Relaxed structures: Pnnm InS(010) on P63mc MgTe(10-10)

4 cells of InS(010) on 2 of MgTe(10-10), with [102] along [1-21-3]; the film is strained by +0.3% and −4.9% in the plane and +1.9% along its normal. The learned potential PET-MAD placed the film on the substrate, for up to three pairs of terminations. DFT then relaxed up to 6 Å on each side of the interface, with the rest of the substrate held and the rest of the film rigid, and the same atoms of each slab alone.

The interface (40 In, 20 Mg, 40 S and 20 Te atoms), relaxed in r2SCAN+rVV10:
120
Lattice="4.5544 7.4361 0 -4.5544 7.4361 0 0 0 60.48" pbc="T T F"
Te -0.002 4.424 7.641
Te -0.002 11.861 7.641
Mg 0.001 6.939 8.501
Mg 0.001 14.375 8.501
Mg -2.278 3.749 9.064
Mg 2.276 3.749 9.064
Te -2.275 8.317 9.198
Te 2.28 8.317 9.198
Te -2.277 4.636 11.768
Te 2.277 4.636 11.768
Mg -2.279 7.42 11.86
Mg 2.276 7.42 11.86
Te 0 0.947 13.113
Mg 0 3.738 13.113
Te 0 8.383 13.113
Mg 0 11.174 13.113
Mg 0 0.02 15.743
Te 0 4.665 15.743
Mg 0 7.456 15.743
Te 0 12.101 15.743
Mg -2.277 3.738 17.058
Mg 2.277 3.738 17.058
Te -2.277 8.383 17.058
Te 2.277 8.383 17.058
Te -2.277 4.665 19.687
Te 2.277 4.665 19.687
Mg -2.277 7.456 19.687
Mg 2.277 7.456 19.687
Mg 0.004 10.96 20.833
Te 0.007 1.038 20.898
Mg -0.01 3.848 21.05
Te -0.016 8.223 21.177
Mg -4.287 7.191 23.322
Te 0.301 11.877 23.435
Te -0.089 4.902 23.66
Mg -0.098 7.634 24.255
Mg 2.397 4.217 24.609
Te 2.587 8.135 24.609
Te -2.556 8.859 24.715
Mg -2.029 3.596 25.127
S -3.074 5.657 26.542
S -0.021 7.948 27.019
S 2.392 4.524 27.064
S -1.032 2.907 27.334
In 2.47 7.854 27.447
In -3.151 9.582 27.424
In -1.006 5.836 27.867
In 0.113 11.648 27.966
In 3.103 6.998 30.134
In -2.59 8.786 30.127
In -0.202 4.964 30.277
In 0.913 10.47 30.275
S -3.52 6.405 30.52
S -1.166 2.595 30.595
S 2.261 4.531 30.566
S -0.087 8.187 30.572
S -0.632 5.428 32.675
S 2.784 7.287 32.675
S -2.909 9.146 32.675
S 0.507 11.005 32.675
In -0.84 2.209 33.05
In -3.117 5.927 33.05
In 0.299 7.786 33.05
In -1.979 11.504 33.05
In -1.416 2.95 35.661
In 2 4.809 35.661
In -3.693 6.668 35.661
In -0.277 8.527 35.661
S -0.485 5.309 36.03
S 2.931 7.168 36.03
S -2.762 9.027 36.03
S 0.654 10.886 36.03
S -1.05 2.524 38.133
S 2.366 4.383 38.133
S -3.327 6.242 38.133
S 0.088 8.101 38.133
In -0.842 5.742 38.501
In 2.573 7.601 38.501
In -3.12 9.46 38.501
In 0.296 11.319 38.501
In -0.271 4.997 41.114
In 3.144 6.856 41.114
In -2.549 8.715 41.114
In 0.867 10.574 41.114
S -1.202 2.641 41.486
S 2.213 4.5 41.486
S -3.479 6.359 41.486
S -0.064 8.218 41.486
S -0.632 5.428 43.58
S 2.784 7.287 43.58
S -2.909 9.146 43.58
S 0.507 11.005 43.58
In -0.84 2.209 43.956
In -3.117 5.927 43.956
In 0.299 7.786 43.956
In -1.979 11.504 43.956
In -1.416 2.95 46.567
In 2 4.809 46.567
In -3.693 6.668 46.567
In -0.277 8.527 46.567
S -0.485 5.309 46.936
S 2.931 7.168 46.936
S -2.762 9.027 46.936
S 0.654 10.886 46.936
S -1.062 2.522 49.054
S 2.354 4.381 49.054
S -3.339 6.24 49.054
S 0.077 8.099 49.054
In -0.853 5.748 49.4
In 2.562 7.606 49.4
In -3.131 9.466 49.4
In 0.285 11.325 49.4
In -0.215 4.66 51.868
In 3.201 6.519 51.868
In -2.492 8.378 51.868
In 0.924 10.237 51.868
S -1.387 2.737 52.832
S 2.029 4.596 52.832
S -3.664 6.455 52.832
S -0.248 8.314 52.832

The strained slab of Pnnm InS(010) alone (40 In and 40 S atoms), relaxed in r2SCAN+rVV10:
80
Lattice="4.5544 7.4361 0 -4.5544 7.4361 0 0 0 40.32" pbc="T T F"
S -0.885 2.429 7.11
S 2.521 4.309 7.129
S -3.162 6.148 7.111
S 0.244 8.027 7.129
In 1.322 2.429 8.13
In -0.955 6.147 8.13
In 2.462 8.002 8.129
In 0.185 11.72 8.129
In -0.286 5.027 10.569
In 3.129 6.885 10.569
In -2.564 8.745 10.569
In 0.852 10.602 10.569
S -1.216 2.669 10.926
S 2.2 4.527 10.928
S -3.493 6.387 10.926
S -0.078 8.245 10.928
S -0.65 5.459 13.032
S 2.766 7.318 13.032
S -2.927 9.177 13.032
S 0.489 11.036 13.032
In -0.858 2.24 13.407
In -3.135 5.958 13.407
In 0.281 7.817 13.407
In -1.997 11.535 13.407
In -1.434 2.981 16.019
In 1.982 4.84 16.019
In -3.711 6.699 16.019
In -0.295 8.558 16.019
S -0.503 5.34 16.388
S 2.913 7.199 16.388
S -2.78 9.058 16.388
S 0.636 10.917 16.388
S -1.068 2.555 18.49
S 2.348 4.414 18.49
S -3.345 6.273 18.49
S 0.07 8.132 18.49
In -0.86 5.773 18.858
In 2.555 7.632 18.858
In -3.138 9.491 18.858
In 0.278 11.35 18.858
In -0.289 5.028 21.471
In 3.126 6.887 21.471
In -2.567 8.746 21.471
In 0.849 10.605 21.471
S -1.22 2.672 21.843
S 2.196 4.531 21.843
S -3.498 6.39 21.843
S -0.082 8.249 21.843
S -0.65 5.459 23.938
S 2.766 7.318 23.938
S -2.927 9.177 23.938
S 0.489 11.036 23.938
In -0.858 2.24 24.313
In -3.135 5.958 24.313
In 0.281 7.817 24.313
In -1.997 11.535 24.313
In -1.434 2.981 26.925
In 1.982 4.84 26.925
In -3.711 6.699 26.925
In -0.295 8.558 26.925
S -0.503 5.34 27.294
S 2.913 7.199 27.294
S -2.78 9.058 27.294
S 0.636 10.917 27.294
S -1.08 2.553 29.412
S 2.336 4.412 29.412
S -3.357 6.271 29.412
S 0.059 8.13 29.412
In -0.871 5.779 29.758
In 2.544 7.637 29.758
In -3.149 9.497 29.758
In 0.267 11.356 29.758
In -0.233 4.691 32.226
In 3.183 6.55 32.226
In -2.51 8.409 32.226
In 0.906 10.268 32.226
S -1.405 2.768 33.19
S 2.011 4.627 33.19
S -3.682 6.486 33.19
S -0.266 8.345 33.19
